Relaxed structures from a DFT study of interstitial Li in InAl7N8 (Cm)

They can include metastable forms and reference structures, such as a clean host or a free molecule. Learned potentials proposed many of the starting structures, and made any amorphous part.

A periodic cell (Al28In4LiN32, charge -1), relaxed in DD-RSH-CAM:
65
Lattice="-5.0701 6.3149 5.4776 5.0701 6.3149 -5.4776 -5.1002 6.3149 -5.4806" pbc="T T T"
Al -0.056 10.967 -8.144
N -0.917 9.405 -7.476
Al -2.807 9.527 -7.356
Al -2.532 12.639 -7.32
N -0.618 12.598 -7.272
Al -2.639 15.766 -7.336
Li -1.472 7.949 -6.349
N 1.941 6.314 -5.459
N -3.258 9.449 -5.471
In 0.146 9.642 -5.514
N -3.025 12.634 -5.513
Al -5.118 15.783 -5.456
N -3.164 15.79 -5.479
In -5.069 18.898 -5.49
Al 0.013 6.334 -5.423
Al -0.048 12.551 -5.431
Al -2.545 14.183 -4.563
N -0.748 7.841 -4.549
Al 2.634 7.871 -4.528
Al -2.654 11.038 -4.536
N -5.746 14.317 -4.508
N -5.739 17.228 -4.455
N -5.652 7.881 -4.38
Al -2.681 7.923 -4.447
N -5.711 11.031 -4.411
N -0.838 11.203 -4.407
N -3.18 4.72 -2.764
Al -0.037 4.78 -2.785
N 1.864 4.81 -2.759
Al -0.052 7.903 -2.805
N 1.881 7.875 -2.752
Al -0.079 11.056 -2.755
N -3.185 14.22 -2.757
Al -5.094 14.254 -2.782
Al -5.104 7.878 -2.661
N -3.222 11.03 -2.673
Al -5.114 11.056 -2.696
N -3.201 7.915 -2.647
N -0.503 3.165 -1.971
N -0.738 6.332 -2.019
N -5.82 9.473 -1.958
Al -2.465 3.155 -1.862
Al -7.664 12.541 -1.903
N -0.718 12.633 -1.947
Al -2.618 6.295 -1.826
Al -2.513 9.482 -1.797
N -0.6 9.469 -1.82
Al -2.602 12.635 -1.843
N -5.705 12.68 -1.799
In -0.015 6.322 -0.064
N -2.27 3.087 -0.041
Al -0.302 3.133 0.041
N -3.133 6.314 0.025
In -5.08 9.46 -0.005
N -2.973 9.473 0.026
N -8.034 12.655 -0.041
Al -2.514 4.682 0.896
Al -2.521 7.888 0.95
Al -2.511 11.046 0.949
Al -7.607 11.069 0.916
N -5.741 7.758 0.967
N -5.734 11.181 0.955
N -3.211 4.704 2.719
N -3.193 7.83 2.746
Al -5.099 7.852 2.707

A periodic cell (Al28In4LiN32, net moment 1 μB), relaxed in DD-RSH-CAM:
65
Lattice="-5.0701 6.3149 5.4776 5.0701 6.3149 -5.4776 -5.1002 6.3149 -5.4806" pbc="T T T"
Al -0.002 11.06 -8.192
N -0.763 9.458 -7.462
Al -2.513 12.619 -7.316
N -0.597 12.623 -7.301
Al -2.611 15.773 -7.326
Al -2.7 9.458 -7.208
Al -0.066 6.315 -5.454
N 1.893 6.349 -5.487
In -0.001 9.459 -5.497
N 2.115 9.458 -5.491
In -5.08 12.615 -5.488
N -2.969 12.614 -5.482
Al -0.066 12.601 -5.454
N -3.152 15.773 -5.47
N -3.195 9.459 -5.411
N -0.678 7.78 -4.475
Al -2.551 7.873 -4.51
Al 2.538 7.899 -4.533
N -5.758 7.98 -4.466
N -5.758 10.936 -4.465
Al -2.551 11.044 -4.51
N -0.678 11.138 -4.475
Al -2.531 14.191 -4.54
N -5.776 14.316 -4.47
N -5.776 17.23 -4.47
Li -6.632 15.774 -3.673
N -3.174 4.701 -2.735
Al -0.015 4.739 -2.732
N 1.917 4.726 -2.734
Al -5.101 7.902 -2.727
N -3.183 7.896 -2.702
Al -0.017 7.859 -2.74
N 1.899 7.86 -2.728
Al -5.102 11.015 -2.726
N -3.183 11.021 -2.702
Al -0.017 11.057 -2.74
Al -5.072 14.172 -2.714
N -3.174 14.215 -2.734
N -0.71 6.3 -1.962
N -5.798 9.458 -1.964
N -0.71 12.616 -1.962
Al -2.489 3.143 -1.838
N -0.563 3.143 -1.818
Al -2.596 6.291 -1.849
Al -2.489 9.459 -1.819
N -0.57 9.458 -1.834
Al -7.583 12.613 -1.838
N -5.667 12.609 -1.823
Al -2.596 12.625 -1.849
N -3.176 6.253 -0.009
In -5.062 9.459 -0.012
N -2.927 9.458 0.04
Al 0.023 9.458 -0.024
In -10.15 12.616 -0.011
N -8.039 12.618 -0.005
Al -0.05 3.144 0.052
Al -2.532 4.703 0.945
Al -2.604 7.774 0.888
Al -7.601 11.04 0.937
Al -2.604 11.142 0.887
N -5.723 7.767 1.004
N -5.723 11.15 1.004
Al -5.086 7.862 2.746
N -3.153 7.876 2.743
N -3.171 4.742 2.75
